Relaxed surfaces of WSi2 (I4/mmm)

Miller indices refer to the conventional cell with roughly a = 3.2 Å, c = 7.8 Å. A slab's termination, or an adsorbate's site, needn't be the most stable one. Unless it was free, the lattice is the bulk crystal's, which may come from another functional.

A (110) slab with H added as an adsorbate (HSi24W12), relaxed in RPBE with the first 18 atoms held:
37
Lattice="-6.8288 3.966 0 -0.0406 -7.932 0 0 0 21.6195" pbc="T T F"
Si -4.622 -2.619 6.064
Si -0.056 -2.619 6.064
Si -6.813 -1.347 6.064
Si -2.247 -1.347 6.064
Si -2.319 1.347 6.064
Si -4.51 2.619 6.064
W -2.303 -3.966 6.252
W -4.566 0 6.252
W 0 0 6.252
Si -1.166 -4.627 8.4
Si -3.441 -3.305 8.4
W -5.718 -1.983 8.433
W -1.152 -1.983 8.433
Si -3.428 -0.661 8.4
Si -5.704 0.661 8.4
Si -1.138 0.661 8.4
W -3.414 1.983 8.433
Si -5.691 3.305 8.4
W -2.308 -3.974 10.694
Si -4.58 -2.642 10.723
Si -0.016 -2.645 10.723
Si -6.853 -1.322 10.723
Si -2.289 -1.325 10.723
W -4.561 0.008 10.694
W 0 0 10.677
Si -2.268 1.317 10.736
Si -4.56 2.649 10.736
W -5.718 -1.984 12.872
W -1.151 -1.983 12.872
W -3.414 1.982 12.943
Si -1.198 -4.59 13.066
Si -3.392 -3.316 13.066
Si -3.477 -0.651 13.065
Si -5.671 0.622 13.065
Si -1.093 0.635 13.055
Si -5.734 3.33 13.055
H -3.42 1.976 14.702

A (110) slab with OH added as an adsorbate (HOSi24W12), relaxed in RPBE with the first 18 atoms held:
38
Lattice="-6.8288 3.966 0 -0.0406 -7.932 0 0 0 21.6195" pbc="T T F"
Si -4.622 -2.619 6.064
Si -0.056 -2.619 6.064
Si -6.813 -1.347 6.064
Si -2.247 -1.347 6.064
Si -2.319 1.347 6.064
Si -4.51 2.619 6.064
W -2.303 -3.966 6.252
W -4.566 0 6.252
W 0 0 6.252
Si -1.166 -4.627 8.4
Si -3.441 -3.305 8.4
W -5.718 -1.983 8.433
W -1.152 -1.983 8.433
Si -3.428 -0.661 8.4
Si -5.704 0.661 8.4
Si -1.138 0.661 8.4
W -3.414 1.983 8.433
Si -5.691 3.305 8.4
W -2.303 -3.965 10.688
W -6.855 -3.94 10.711
Si -4.586 -2.637 10.741
Si -0.014 -2.64 10.705
Si -6.847 -1.324 10.741
Si -2.286 -1.32 10.707
W -4.578 -0.021 10.704
Si -2.279 1.322 10.706
Si -4.551 2.643 10.705
W -3.452 -5.938 12.848
W -1.155 -1.995 12.85
Si -1.225 -4.595 13.006
Si -3.382 -3.337 13.007
Si -3.431 -0.599 13.043
Si -1.146 0.596 13.038
Si -5.65 0.693 13.036
Si -5.743 3.266 13.034
W -5.721 -1.988 13.141
O -5.712 -1.971 15.099
H -6.175 -2.685 15.565

A (110) slab with OH added as an adsorbate (HOSi24W12), relaxed in RPBE with the first 18 atoms held:
38
Lattice="-6.8288 3.966 0 -0.0406 -7.932 0 0 0 21.6195" pbc="T T F"
Si -4.622 -2.619 6.064
Si -0.056 -2.619 6.064
Si -6.813 -1.347 6.064
Si -2.247 -1.347 6.064
Si -2.319 1.347 6.064
Si -4.51 2.619 6.064
W -2.303 -3.966 6.252
W -4.566 0 6.252
W 0 0 6.252
Si -1.166 -4.627 8.4
Si -3.441 -3.305 8.4
W -5.718 -1.983 8.433
W -1.152 -1.983 8.433
Si -3.428 -0.661 8.4
Si -5.704 0.661 8.4
Si -1.138 0.661 8.4
W -3.414 1.983 8.433
Si -5.691 3.305 8.4
W -0.043 -7.929 10.666
W -2.313 -3.973 10.73
Si -4.581 -2.65 10.696
Si -0.013 -2.644 10.717
Si -6.854 -1.321 10.7
Si -2.291 -1.326 10.721
W -4.564 0.002 10.675
Si -2.283 1.319 10.749
Si -4.547 2.637 10.743
W -5.689 -1.982 12.837
W -1.151 -1.973 12.872
W -3.431 1.985 12.936
Si -1.075 -4.596 12.999
Si -3.442 -0.592 13.045
Si -5.674 0.657 13.035
Si -5.764 3.336 12.974
Si -1.136 -7.269 13.052
Si -3.41 -3.141 13.201
O -3.501 -4.293 14.611
H -2.65 -4.264 15.096
